Relaxed structures from a DFT study of these cases:
- dichlorobis(cyclopentadienyl)hafnium adsorbed on a full inhibitor layer of butanethiol (bound by BuSH → C4H9* + S* + ½ H2; 2.7 per nm²) on bare W(110)
- the reaction [S]* + HfCp2Cl2 → Cl* + [S]Hf(C5H5)2Cl* (HfCp2Cl2 = dichlorobis(cyclopentadienyl)hafnium) at a full inhibitor layer of butanethiol (bound by BuSH → C4H9* + S* + ½ H2; 2.7 per nm²) on bare W(110)
- the reaction HfCp2Cl2 → C10H9Cl2Hf* + H* (by C-H scission; HfCp2Cl2 = dichlorobis(cyclopentadienyl)hafnium) at a full inhibitor layer of butanethiol (bound by BuSH → C4H9* + S* + ½ H2; 2.7 per nm²) on bare W(110)
- dichlorobis(cyclopentadienyl)hafnium adsorbed on a full inhibitor layer of butanethiol (bound by BuSH → C4H9* + S* + ½ H2; 2.7 per nm²), less one molecule per cell, on bare W(110)
- the reaction HfCp2Cl2 → Hf(C5H5)2Cl* + Cl* (HfCp2Cl2 = dichlorobis(cyclopentadienyl)hafnium) at a full inhibitor layer of butanethiol (bound by BuSH → C4H9* + S* + ½ H2; 2.7 per nm²), less one molecule per cell, on bare W(110)

They can include metastable forms and reference structures, such as a clean host or a free molecule. Learned potentials proposed many of the starting structures, and made any amorphous part.

A slab (C26Cl2H46HfS4W84), relaxed in r2SCAN+rVV10 with the first 42 atoms held:
163
Lattice="12.9382 0 0 -5.9863 11.47 0 0 0 30" pbc="T T F"
W 3.862 0.273 6
W 11.586 0.819 6
W 6.373 1.365 6
W 1.159 1.912 6
W 8.883 2.458 6
W 3.669 3.004 6
W -1.545 3.55 6
W 6.179 4.096 6
W 0.965 4.643 6
W 8.69 5.189 6
W 3.476 5.735 6
W -1.738 6.281 6
W 5.986 6.827 6
W 0.772 7.374 6
W 8.497 7.92 6
W 3.283 8.466 6
W -1.931 9.012 6
W 5.793 9.558 6
W 0.579 10.104 6
W -4.635 10.651 6
W 3.09 11.197 6
W 0 0 8.235
W 7.724 0.546 8.235
W 2.51 1.092 8.235
W 10.235 1.639 8.235
W 5.021 2.185 8.235
W -0.193 2.731 8.235
W 7.531 3.277 8.235
W 2.317 3.823 8.235
W 10.042 4.37 8.235
W 4.828 4.916 8.235
W -0.386 5.462 8.235
W 7.338 6.008 8.235
W 2.124 6.554 8.235
W -3.09 7.101 8.235
W 4.635 7.647 8.235
W -0.579 8.193 8.235
W 7.145 8.739 8.235
W 1.931 9.285 8.235
W -3.283 9.832 8.235
W 4.441 10.378 8.235
W -0.772 10.924 8.235
W -1.537 3.538 10.411
W 0.576 10.113 10.444
W 3.87 0.266 10.47
W 11.589 0.819 10.473
W 6.367 1.363 10.467
W 1.163 1.906 10.479
W 8.882 2.452 10.475
W 3.67 2.985 10.495
W 6.185 4.108 10.492
W 0.977 4.636 10.461
W 8.703 5.196 10.464
W 3.473 5.751 10.496
W -1.742 6.284 10.49
W 5.968 6.835 10.466
W 0.769 7.369 10.48
W 8.483 7.918 10.482
W 3.269 8.472 10.463
W -1.944 9.005 10.49
W 5.784 9.557 10.477
W -4.628 10.658 10.498
W 3.09 11.202 10.473
W 7.786 0.514 12.644
W -0.199 2.741 12.62
W 7.545 3.24 12.629
W 10.051 4.32 12.594
W 4.776 4.875 12.647
W -0.431 5.448 12.633
W 7.138 8.749 12.638
W 1.916 9.245 12.608
W 4.458 10.408 12.643
W -0.776 10.924 12.62
W 2.581 1.086 12.694
W 10.272 1.633 12.691
W 5.083 2.201 12.723
W 2.343 3.868 12.654
W 7.329 6.06 12.694
W 2.09 6.559 12.707
W -3.117 7.102 12.713
W 4.626 7.703 12.731
W -0.59 8.264 12.651
W -3.339 9.793 12.738
W -5.951 11.446 12.678
C 9.465 0.382 14.384
C 4.387 0.887 14.399
S 1.386 2.442 14.405
S 8.517 4.687 14.383
S 5.639 6.24 14.435
S -1.387 6.821 14.412
C 2.714 7.914 14.426
C -5.055 9.94 14.433
H 10.529 2.363 14.536
H 1.57 5.961 14.544
H 8.37 0.232 14.647
H 5.544 2.801 14.628
H 2.249 8.928 14.646
H 3.323 0.734 14.697
H -2.789 9.874 14.693
H -5.647 10.864 14.717
H 3.946 10.882 14.726
H -1.113 11.371 14.683
H 3.741 8.039 14.831
H 7.232 9.11 14.812
C 10.005 1.552 15.188
C 4.965 2.006 15.248
C 1.953 6.853 15.199
C -3.779 9.936 15.277
H 1.003 7.276 15.538
H 9.166 2.132 15.586
H 4.152 2.593 15.684
H 11.87 0.717 15.814
H 6.766 0.995 15.797
H -3.747 7.846 15.77
H -3.687 10.902 15.786
H 3.547 5.622 15.952
H -0.982 3.214 16.202
H 5.347 9.702 16.18
C 11.029 1.256 16.266
C 5.963 1.544 16.302
C 2.674 6.152 16.341
C -3.689 8.804 16.295
H 1.415 4.392 16.396
H 7.04 3.417 16.472
H -1.528 8.883 16.476
C 11.516 2.533 16.936
H -4.563 8.864 16.949
H 10.561 0.594 17
H 5.46 0.821 16.954
H 3.038 6.927 17.024
C 6.533 2.694 17.117
C 1.747 5.187 17.068
H 5.316 7.193 17.102
C -2.412 8.894 17.118
C 5.744 9.379 17.131
H 10.687 3.053 17.424
H 0.853 5.695 17.439
Cl 2.643 9.938 17.353
C 5.699 8.053 17.631
H -0.666 2.324 17.696
H 5.74 3.225 17.652
H -2.391 9.816 17.707
H -2.33 8.052 17.808
H 7.254 2.332 17.854
H 2.246 4.714 17.918
H 6.494 11.261 18.045
C 6.35 10.195 18.104
H 1.624 7.572 18.854
C 6.312 8.052 18.906
Hf 4.196 9.383 19.114
C 6.691 9.376 19.213
H 3.886 6.28 19.47
H 6.454 7.188 19.535
C 2.299 7.826 19.655
C 3.5 7.157 19.968
Cl 10.309 0.099 20.096
H 7.155 9.715 20.127
C 2.166 8.928 20.531
H 1.38 9.665 20.505
C 4.108 7.842 21.058
C 3.272 8.923 21.41
H 5.031 7.571 21.545
H 3.472 9.652 22.177

A slab (C26Cl2H46HfS4W84), relaxed in r2SCAN+rVV10 with the first 42 atoms held:
163
Lattice="12.9382 0 0 -5.9863 11.47 0 0 0 30" pbc="T T F"
W 3.862 0.273 6
W 11.586 0.819 6
W 6.373 1.365 6
W 1.159 1.912 6
W 8.883 2.458 6
W 3.669 3.004 6
W -1.545 3.55 6
W 6.179 4.096 6
W 0.965 4.643 6
W 8.69 5.189 6
W 3.476 5.735 6
W -1.738 6.281 6
W 5.986 6.827 6
W 0.772 7.374 6
W 8.497 7.92 6
W 3.283 8.466 6
W -1.931 9.012 6
W 5.793 9.558 6
W 0.579 10.104 6
W -4.635 10.651 6
W 3.09 11.197 6
W 0 0 8.235
W 7.724 0.546 8.235
W 2.51 1.092 8.235
W 10.235 1.639 8.235
W 5.021 2.185 8.235
W -0.193 2.731 8.235
W 7.531 3.277 8.235
W 2.317 3.823 8.235
W 10.042 4.37 8.235
W 4.828 4.916 8.235
W -0.386 5.462 8.235
W 7.338 6.008 8.235
W 2.124 6.554 8.235
W -3.09 7.101 8.235
W 4.635 7.647 8.235
W -0.579 8.193 8.235
W 7.145 8.739 8.235
W 1.931 9.285 8.235
W -3.283 9.832 8.235
W 4.441 10.378 8.235
W -0.772 10.924 8.235
W -1.537 3.537 10.412
W 0.576 10.113 10.445
W 3.87 0.266 10.471
W 11.589 0.819 10.472
W 6.367 1.363 10.466
W 1.163 1.905 10.479
W 8.882 2.451 10.475
W 3.67 2.984 10.494
W 6.185 4.109 10.492
W 0.978 4.635 10.461
W 8.703 5.196 10.464
W 3.474 5.752 10.495
W -1.742 6.284 10.49
W 5.968 6.834 10.466
W 0.77 7.369 10.481
W 8.483 7.918 10.482
W 3.269 8.472 10.463
W -1.943 9.005 10.491
W 5.784 9.557 10.477
W -4.628 10.659 10.496
W 3.09 11.202 10.473
W 7.786 0.514 12.645
W -0.195 2.737 12.621
W 7.546 3.236 12.629
W 10.05 4.322 12.595
W 4.778 4.874 12.648
W -0.43 5.446 12.631
W 7.139 8.746 12.637
W 1.917 9.244 12.61
W 4.458 10.407 12.643
W -0.776 10.926 12.62
W 2.578 1.087 12.696
W 10.274 1.632 12.691
W 5.083 2.2 12.723
W 2.344 3.87 12.652
W 7.332 6.059 12.695
W 2.091 6.559 12.707
W -3.116 7.104 12.711
W 4.626 7.701 12.73
W -0.59 8.262 12.653
W -3.338 9.793 12.737
W -5.95 11.443 12.676
C 9.466 0.381 14.382
C 4.387 0.885 14.399
S 1.393 2.455 14.409
S 8.508 4.679 14.384
S 5.641 6.239 14.434
S -1.392 6.81 14.41
C 2.714 7.913 14.428
C -5.052 9.939 14.428
H 10.535 2.36 14.537
H 1.568 5.961 14.545
H 8.37 0.232 14.644
H 5.54 2.802 14.628
H 2.251 8.927 14.65
H 3.322 0.732 14.695
H -2.785 9.87 14.687
H -5.642 10.864 14.713
H 3.946 10.881 14.725
H -1.114 11.371 14.685
H 3.742 8.035 14.831
H 7.234 9.107 14.803
C 10.006 1.551 15.187
C 4.961 2.007 15.248
C 1.952 6.852 15.2
C -3.776 9.93 15.272
H 1.003 7.275 15.54
H 9.168 2.132 15.583
H 4.145 2.592 15.682
H 11.865 0.707 15.818
H 6.769 1.009 15.804
H -3.743 7.837 15.759
H -3.683 10.894 15.784
H 3.535 5.604 15.952
H -0.97 3.198 16.217
H 5.337 9.669 16.171
C 11.024 1.248 16.269
C 5.958 1.55 16.305
C 2.672 6.149 16.342
C -3.685 8.794 16.286
H 1.385 4.409 16.414
H 7.017 3.432 16.486
H -1.523 8.877 16.465
C 11.514 2.521 16.945
H -4.558 8.852 16.942
H 10.551 0.585 16.999
H 5.458 0.821 16.954
H 3.051 6.922 17.019
C 6.513 2.703 17.126
C 1.736 5.201 17.08
H 5.344 7.168 17.117
C -2.407 8.883 17.108
C 5.751 9.359 17.12
H 10.683 3.047 17.423
Cl 2.656 9.919 17.378
H 0.853 5.727 17.455
C 5.726 8.037 17.633
H -0.68 2.306 17.715
H 5.71 3.225 17.656
H -2.388 9.802 17.702
H -2.323 8.037 17.793
H 7.231 2.347 17.868
H 2.232 4.724 17.929
H 6.496 11.257 18.006
C 6.362 10.19 18.076
H 1.664 7.538 18.883
C 6.358 8.054 18.899
Hf 4.229 9.366 19.123
C 6.728 9.385 19.187
H 3.942 6.263 19.473
H 6.517 7.197 19.534
C 2.345 7.796 19.677
C 3.554 7.135 19.977
Cl 10.344 0.081 20.107
H 7.202 9.737 20.091
H 1.419 9.626 20.541
C 2.213 8.895 20.557
C 4.167 7.822 21.063
C 3.326 8.896 21.425
H 5.097 7.559 21.541
H 3.528 9.626 22.192

A slab (C16H36S4W84), relaxed in r2SCAN+rVV10 with the first 42 atoms held:
140
Lattice="12.9382 0 0 -5.9863 11.47 0 0 0 25" pbc="T T F"
W 3.862 0.273 6
W 11.586 0.819 6
W 6.373 1.365 6
W 1.159 1.912 6
W 8.883 2.458 6
W 3.669 3.004 6
W -1.545 3.55 6
W 6.179 4.096 6
W 0.965 4.643 6
W 8.69 5.189 6
W 3.476 5.735 6
W -1.738 6.281 6
W 5.986 6.827 6
W 0.772 7.374 6
W 8.497 7.92 6
W 3.283 8.466 6
W -1.931 9.012 6
W 5.793 9.558 6
W 0.579 10.104 6
W -4.635 10.651 6
W 3.09 11.197 6
W 0 0 8.235
W 7.724 0.546 8.235
W 2.51 1.092 8.235
W 10.235 1.639 8.235
W 5.021 2.185 8.235
W -0.193 2.731 8.235
W 7.531 3.277 8.235
W 2.317 3.823 8.235
W 10.042 4.37 8.235
W 4.828 4.916 8.235
W -0.386 5.462 8.235
W 7.338 6.008 8.235
W 2.124 6.554 8.235
W -3.09 7.101 8.235
W 4.635 7.647 8.235
W -0.579 8.193 8.235
W 7.145 8.739 8.235
W 1.931 9.285 8.235
W -3.283 9.832 8.235
W 4.441 10.378 8.235
W -0.772 10.924 8.235
W -1.55 3.547 10.438
W 8.474 7.911 10.445
W 3.269 8.478 10.438
W 3.874 0.272 10.461
W 11.583 0.824 10.485
W 6.363 1.361 10.463
W 1.156 1.9 10.483
W 8.889 2.466 10.485
W 3.667 2.982 10.495
W 6.181 4.11 10.496
W 0.988 4.626 10.452
W 8.7 5.191 10.488
W 3.479 5.736 10.48
W -1.732 6.275 10.481
W 5.98 6.844 10.483
W 0.761 7.365 10.489
W -1.938 9.008 10.471
W 5.79 9.566 10.483
W 0.565 10.089 10.467
W -4.643 10.655 10.497
W 3.088 11.209 10.465
W 7.75 0.529 12.646
W -0.205 2.706 12.622
W 7.514 3.212 12.627
W -0.362 5.397 12.624
W -3.116 7.168 12.628
W 4.608 7.721 12.626
W 1.914 9.274 12.598
W -3.266 9.782 12.602
W 4.379 10.37 12.632
W -0.771 10.924 12.636
W 2.584 1.058 12.702
W 10.268 1.637 12.708
W 5.05 2.207 12.731
W 2.316 3.872 12.674
W 10.049 4.388 12.699
W 4.77 4.901 12.656
W 7.377 6.057 12.716
W 2.059 6.524 12.653
W 7.149 8.789 12.731
W -5.931 11.404 12.704
W -0.558 8.185 12.756
C 9.452 0.366 14.388
C 4.349 0.861 14.405
S 1.36 2.407 14.409
S 8.33 4.519 14.427
S -1.741 6.286 14.367
S 5.592 6.428 14.4
C 1.178 8.11 14.417
H 2.043 8.875 14.517
H 8.351 0.236 14.643
H 10.628 2.264 14.605
H 5.452 2.81 14.644
H 1.733 7.118 14.613
H 3.292 0.657 14.714
C 7.361 9.909 14.666
H 3.908 10.842 14.701
H -1.117 11.357 14.677
H -3.367 9.92 14.81
H 7.112 11.01 14.775
C 10.026 1.493 15.228
H 6.526 9.452 15.219
C 4.896 1.993 15.258
C -4.275 9.682 15.428
H 9.21 2.111 15.614
H 4.064 2.556 15.689
H -4.178 8.615 15.653
H -0.059 9.323 15.688
H 6.75 1.09 15.82
C 0.479 8.372 15.767
H 11.767 0.448 15.916
H -0.266 7.6 15.969
C 10.979 1.075 16.34
C 5.901 1.57 16.322
H 1.798 0.101 16.456
H 6.837 3.51 16.564
H 11.473 1.967 16.736
H 2.239 9.186 16.7
C -4.13 10.504 16.706
H -1.971 10.387 16.798
H 5.429 0.805 16.947
C 1.469 8.439 16.93
H 1.989 7.479 17.016
H 3.798 10.888 17.083
C 6.368 2.738 17.177
H -4.993 10.293 17.349
C -2.835 10.196 17.442
C 10.255 0.331 17.455
H 5.527 3.194 17.705
H -2.791 9.145 17.735
H 9.473 0.953 17.898
H 7.095 2.413 17.924
H 10.947 0.045 18.249
C 0.785 8.79 18.243
H 0.301 9.768 18.181
H -2.723 10.804 18.342
H 0.013 8.057 18.49
H 1.496 8.82 19.069

A slab (C26Cl2H46HfS4W84), relaxed in r2SCAN+rVV10 with the first 42 atoms held:
163
Lattice="12.9382 0 0 -5.9863 11.47 0 0 0 30" pbc="T T F"
W 3.862 0.273 6
W 11.586 0.819 6
W 6.373 1.365 6
W 1.159 1.912 6
W 8.883 2.458 6
W 3.669 3.004 6
W -1.545 3.55 6
W 6.179 4.096 6
W 0.965 4.643 6
W 8.69 5.189 6
W 3.476 5.735 6
W -1.738 6.281 6
W 5.986 6.827 6
W 0.772 7.374 6
W 8.497 7.92 6
W 3.283 8.466 6
W -1.931 9.012 6
W 5.793 9.558 6
W 0.579 10.104 6
W -4.635 10.651 6
W 3.09 11.197 6
W 0 0 8.235
W 7.724 0.546 8.235
W 2.51 1.092 8.235
W 10.235 1.639 8.235
W 5.021 2.185 8.235
W -0.193 2.731 8.235
W 7.531 3.277 8.235
W 2.317 3.823 8.235
W 10.042 4.37 8.235
W 4.828 4.916 8.235
W -0.386 5.462 8.235
W 7.338 6.008 8.235
W 2.124 6.554 8.235
W -3.09 7.101 8.235
W 4.635 7.647 8.235
W -0.579 8.193 8.235
W 7.145 8.739 8.235
W 1.931 9.285 8.235
W -3.283 9.832 8.235
W 4.441 10.378 8.235
W -0.772 10.924 8.235
W -1.544 3.555 10.408
W 0.587 10.109 10.446
W 3.876 0.266 10.462
W 11.594 0.823 10.478
W 6.37 1.365 10.468
W 1.162 1.902 10.473
W 8.883 2.455 10.475
W 3.666 2.988 10.499
W 6.184 4.109 10.497
W 0.977 4.621 10.456
W 8.698 5.198 10.467
W 3.469 5.737 10.492
W -1.744 6.282 10.484
W 5.963 6.834 10.466
W 0.767 7.367 10.474
W 8.481 7.917 10.481
W 3.271 8.48 10.471
W -1.942 9.007 10.482
W 5.79 9.57 10.481
W -4.627 10.665 10.507
W 3.094 11.2 10.48
W 7.785 0.525 12.63
W -0.22 2.786 12.586
W 7.545 3.247 12.634
W 10.05 4.326 12.601
W 4.766 4.864 12.633
W 2.058 6.519 12.594
W -0.594 8.255 12.638
W 7.142 8.739 12.617
W -0.773 10.915 12.611
W 0.075 0.021 12.743
W 2.632 1.088 12.669
W 10.27 1.63 12.684
W 5.079 2.186 12.731
W 2.312 3.857 12.71
W -0.417 5.455 12.673
W 7.338 6.054 12.711
W -3.102 7.103 12.711
W 4.661 7.718 12.714
W 1.909 9.235 12.665
W -3.329 9.786 12.726
W 4.469 10.411 12.653
C 9.482 0.389 14.386
C 4.388 0.859 14.395
S 1.016 1.818 14.362
S 8.502 4.667 14.402
S 5.601 6.228 14.432
S -1.381 6.835 14.436
C 2.607 7.821 14.405
C -5.057 9.871 14.429
H 10.692 2.271 14.561
H -1.164 11.294 14.616
H 8.383 0.325 14.65
H 3.333 0.734 14.719
H 2.264 6.785 14.682
H -2.803 9.828 14.716
H 7.258 10.764 14.722
H 3.907 10.853 14.704
H 5.661 2.658 14.752
H 3.662 7.839 14.755
H 7.242 9.021 14.784
H 1.731 9.811 14.888
C 10.134 1.494 15.21
C 5.066 1.861 15.323
C 1.833 8.783 15.318
C -3.792 9.914 15.286
H 0.802 8.433 15.406
H 6.721 0.575 15.62
H 9.365 2.122 15.667
Cl 2.681 4.488 15.684
H 11.676 0.141 15.824
H -3.721 10.896 15.765
H 4.311 2.433 15.863
H -3.786 7.842 15.857
H -0.316 4.094 16.126
C 11.158 1.013 16.235
C 6.045 1.161 16.254
C -3.718 8.819 16.345
H 11.927 1.776 16.373
H -1.565 8.865 16.512
H 7.262 2.923 16.618
H 3.483 9.306 16.612
C 2.47 8.894 16.701
H 5.475 0.436 16.846
H 0.293 6.591 16.823
H -4.596 8.916 16.994
C -0.153 4.434 17.14
H 2.587 7.874 17.076
C 6.84 2.077 17.17
H 4.286 6.632 17.182
C -2.44 8.924 17.165
H 1.507 10.73 17.343
H 5.324 4.235 17.501
C 0.19 5.761 17.508
H 3.733 11.407 17.454
C 10.52 0.669 17.573
H 7.666 1.541 17.639
C 1.637 9.702 17.683
H -2.399 9.874 17.707
H 0.638 9.27 17.793
H -2.367 8.111 17.891
H 10.089 1.559 18.039
H 6.215 2.467 17.974
Hf 2.205 4.375 18.038
C 4.132 6.01 18.051
Cl 2.462 1.983 18.224
C 4.696 4.727 18.225
H 11.257 0.25 18.261
C -0.188 3.656 18.312
H -0.377 2.597 18.368
H 2.103 9.737 18.67
C 0.349 5.799 18.91
C 3.333 6.294 19.175
H 2.786 7.207 19.347
C 0.15 4.488 19.41
C 4.264 4.221 19.468
H 0.58 6.672 19.499
H 4.501 3.252 19.876
C 3.398 5.176 20.053
H 0.204 4.184 20.445
H 2.901 5.087 21.007

A slab (C26Cl2H46HfS4W84), relaxed in r2SCAN+rVV10 with the first 42 atoms held:
163
Lattice="12.9382 0 0 -5.9863 11.47 0 0 0 30" pbc="T T F"
W 3.862 0.273 6
W 11.586 0.819 6
W 6.373 1.365 6
W 1.159 1.912 6
W 8.883 2.458 6
W 3.669 3.004 6
W -1.545 3.55 6
W 6.179 4.096 6
W 0.965 4.643 6
W 8.69 5.189 6
W 3.476 5.735 6
W -1.738 6.281 6
W 5.986 6.827 6
W 0.772 7.374 6
W 8.497 7.92 6
W 3.283 8.466 6
W -1.931 9.012 6
W 5.793 9.558 6
W 0.579 10.104 6
W -4.635 10.651 6
W 3.09 11.197 6
W 0 0 8.235
W 7.724 0.546 8.235
W 2.51 1.092 8.235
W 10.235 1.639 8.235
W 5.021 2.185 8.235
W -0.193 2.731 8.235
W 7.531 3.277 8.235
W 2.317 3.823 8.235
W 10.042 4.37 8.235
W 4.828 4.916 8.235
W -0.386 5.462 8.235
W 7.338 6.008 8.235
W 2.124 6.554 8.235
W -3.09 7.101 8.235
W 4.635 7.647 8.235
W -0.579 8.193 8.235
W 7.145 8.739 8.235
W 1.931 9.285 8.235
W -3.283 9.832 8.235
W 4.441 10.378 8.235
W -0.772 10.924 8.235
W -1.545 3.555 10.416
W 0.579 10.11 10.45
W 3.871 0.269 10.466
W 11.59 0.82 10.48
W 6.363 1.359 10.463
W 1.158 1.904 10.479
W 8.884 2.451 10.479
W 3.663 2.99 10.498
W 6.185 4.104 10.496
W 0.985 4.632 10.47
W 8.696 5.192 10.472
W 3.469 5.728 10.484
W -1.739 6.278 10.479
W 5.971 6.83 10.458
W 0.772 7.373 10.491
W 8.487 7.919 10.468
W 3.268 8.478 10.458
W -1.939 9.011 10.484
W 5.796 9.574 10.461
W -4.627 10.666 10.505
W 3.088 11.194 10.474
W 7.775 0.491 12.632
W -0.223 2.782 12.6
W 7.538 3.221 12.629
W 10.04 4.329 12.631
W 4.761 4.873 12.64
W 4.682 7.692 12.614
W 7.16 8.732 12.597
W 4.454 10.362 12.629
W -0.778 10.913 12.626
W 0.059 0.015 12.744
W 2.614 1.094 12.68
W 10.264 1.618 12.68
W 5.067 2.189 12.736
W 2.316 3.88 12.701
W -0.412 5.445 12.661
W 7.368 6.035 12.716
W 2.071 6.561 12.656
W -3.105 7.113 12.677
W -0.606 8.253 12.651
W 1.924 9.196 12.703
W -3.329 9.796 12.724
C 9.45 0.32 14.335
C 4.388 0.887 14.429
S 0.966 1.754 14.377
S 8.443 4.592 14.42
S 5.555 6.297 14.41
S -1.448 6.766 14.415
C -5.089 9.86 14.419
H 8.341 0.207 14.59
H 10.623 2.215 14.59
H 5.618 2.758 14.633
H 2.301 6.918 14.666
C 2.166 8.049 14.658
H 7.192 9.012 14.748
H 3.891 10.79 14.658
H 7.23 10.751 14.722
H -1.127 11.353 14.68
H 3.337 0.754 14.759
H -2.847 9.748 14.768
H 3.174 8.357 14.973
C 10.053 1.418 15.202
C 5.035 1.977 15.266
C -3.845 9.856 15.311
H 0.214 8.622 15.47
H 9.255 2.024 15.641
H 6.805 0.879 15.725
H 4.264 2.58 15.746
Cl 2.49 4.487 15.689
H -3.97 7.77 15.805
C 1.207 8.344 15.83
H -3.758 10.823 15.816
H 11.558 0.048 15.873
H 1.855 10.361 16.105
C 11.037 0.931 16.26
C 6.044 1.445 16.274
H -0.347 4.016 16.291
C -3.881 8.724 16.336
H 11.804 1.69 16.414
H 1.069 7.438 16.436
H 7.168 3.286 16.519
H -1.751 8.578 16.663
C 1.729 9.463 16.72
H 5.515 0.73 16.911
H 3.521 7.06 16.884
H 8.143 8.843 16.928
C 6.685 2.521 17.133
H 2.729 9.206 17.089
C -2.664 8.719 17.244
H 5.26 5.101 17.305
C -0.152 4.117 17.351
H 3.54 11.376 17.436
H -0.167 10.118 17.531
C 10.346 0.614 17.579
H -0.268 6.322 17.637
H 7.442 2.09 17.792
H 5.932 3 17.76
C 3.625 6.511 17.808
H -2.578 9.661 17.793
C 0.806 9.78 17.887
H 9.932 1.522 18.025
H 0.244 2.033 18.014
C 4.552 5.466 18.034
H -2.722 7.908 17.973
Hf 2.247 4.43 18.084
C -0.082 5.344 18.057
H 11.044 0.177 18.297
C 0.15 3.08 18.253
Cl 3.174 2.229 18.429
H 0.626 8.896 18.507
H 1.217 10.563 18.529
C 2.842 6.662 18.971
H 2.049 7.38 19.111
C 4.358 4.984 19.344
C 0.226 5.053 19.409
C 0.391 3.656 19.528
H 4.893 4.17 19.806
C 3.286 5.701 19.924
H 0.33 5.774 20.205
H 0.662 3.117 20.423
H 2.896 5.564 20.921

A slab (C26Cl2H46HfS4W84), relaxed in r2SCAN+rVV10 with the first 42 atoms held:
163
Lattice="12.9382 0 0 -5.9863 11.47 0 0 0 30" pbc="T T F"
W 3.862 0.273 6
W 11.586 0.819 6
W 6.373 1.365 6
W 1.159 1.912 6
W 8.883 2.458 6
W 3.669 3.004 6
W -1.545 3.55 6
W 6.179 4.096 6
W 0.965 4.643 6
W 8.69 5.189 6
W 3.476 5.735 6
W -1.738 6.281 6
W 5.986 6.827 6
W 0.772 7.374 6
W 8.497 7.92 6
W 3.283 8.466 6
W -1.931 9.012 6
W 5.793 9.558 6
W 0.579 10.104 6
W -4.635 10.651 6
W 3.09 11.197 6
W 0 0 8.235
W 7.724 0.546 8.235
W 2.51 1.092 8.235
W 10.235 1.639 8.235
W 5.021 2.185 8.235
W -0.193 2.731 8.235
W 7.531 3.277 8.235
W 2.317 3.823 8.235
W 10.042 4.37 8.235
W 4.828 4.916 8.235
W -0.386 5.462 8.235
W 7.338 6.008 8.235
W 2.124 6.554 8.235
W -3.09 7.101 8.235
W 4.635 7.647 8.235
W -0.579 8.193 8.235
W 7.145 8.739 8.235
W 1.931 9.285 8.235
W -3.283 9.832 8.235
W 4.441 10.378 8.235
W -0.772 10.924 8.235
W 3.88 0.259 10.447
W -1.546 3.545 10.424
W 0.986 4.629 10.443
W 8.471 7.923 10.442
W 11.587 0.822 10.501
W 6.376 1.368 10.457
W 1.163 1.899 10.47
W 8.893 2.467 10.486
W 3.663 2.996 10.461
W 6.181 4.108 10.494
W 8.701 5.172 10.472
W 3.478 5.73 10.495
W -1.729 6.292 10.477
W 5.989 6.853 10.461
W 0.783 7.356 10.474
W 3.269 8.47 10.453
W -1.934 9.006 10.494
W 5.793 9.563 10.513
W 0.567 10.079 10.477
W -4.648 10.65 10.503
W 3.093 11.196 10.474
W 7.785 0.487 12.609
W 2.593 1.075 12.613
W -0.248 2.774 12.61
W 4.77 4.873 12.597
W -0.363 5.418 12.59
W -3.194 7.175 12.585
W 4.441 10.402 12.638
W -0.732 10.968 12.63
W 0.062 0.044 12.717
W 10.224 1.684 12.717
W 5.064 2.175 12.66
W 7.444 3.258 12.735
W 2.314 3.794 12.655
W 10.014 4.41 12.686
W 7.324 6.027 12.693
W 2.117 6.504 12.716
W 4.581 7.644 12.664
W 1.941 9.226 12.671
W -3.271 9.809 12.697
W -0.668 8.229 12.841
W 7.12 8.823 12.81
H 0.688 8.684 13.937
S -1.731 6.316 14.297
S 1.219 1.986 14.36
S 8.387 4.674 14.432
S 6.204 7.177 14.421
C 2.859 7.811 14.43
C 9.357 0.541 14.497
H 10.53 2.458 14.548
C -1.417 9.549 14.462
H 5.343 1.779 14.641
H 1.653 5.906 14.587
H 2.467 8.859 14.646
H 5.286 9.91 14.592
C 6.389 10.151 14.567
H 6.361 11.286 14.588
H 8.253 0.425 14.702
C 6.113 2.603 14.671
H 3.887 7.875 14.823
H 3.782 11.071 14.899
C -0.763 10.742 15.029
H 0.299 10.935 14.959
H 6.941 2.041 15.121
C -2.755 9.593 15.089
C 9.908 1.746 15.23
C 2.07 6.785 15.224
H -3.404 8.733 15.192
H 5.791 4.675 15.254
H 9.091 2.415 15.514
H 1.14 7.218 15.605
C 5.614 3.668 15.652
C 4.287 0.026 15.83
H 4.525 3.572 15.754
H 3.797 5.713 15.89
C -2.896 10.793 15.85
H 7.597 9.028 16.018
C 6.844 9.819 16.016
H 11.678 0.889 16.118
H -1.011 3.384 16.173
H 1.841 4.183 16.209
H 4.459 0.987 16.294
C 2.863 6.087 16.319
H 1.969 9.728 16.349
C 10.84 1.525 16.413
H -3.776 11.093 16.388
H 5.205 8.518 16.516
H 7.313 10.705 16.454
C 11.364 2.853 16.946
H 7.355 3.51 16.896
C 5.695 9.404 16.933
H 6.893 0.624 17.044
C 6.271 3.598 17.032
C 2.067 4.955 16.952
H 4.939 10.197 16.952
H 3.147 6.836 17.069
H 10.29 0.984 17.193
Hf -1.087 9.619 17.198
C 1.401 9.927 17.246
H 10.545 3.504 17.261
H 1.116 5.317 17.349
Cl -1.294 7.25 17.26
H 6.305 5.73 17.385
H 5.944 2.687 17.549
C 0.845 11.179 17.616
H -0.911 2.703 17.8
H 2.618 4.481 17.766
C 5.972 4.819 17.891
H 4.901 4.918 18.081
H 1.358 7.952 18.271
H 6.903 8.292 18.347
C 1.098 8.999 18.267
C 6.172 9.104 18.347
Cl -2.849 9.979 18.79
H 6.657 9.975 18.793
C 0.178 11.013 18.845
H 6.479 4.766 18.856
H 5.341 8.811 18.991
C 0.325 9.66 19.244
H 5.605 0.299 19.374
H -0.11 9.21 20.122
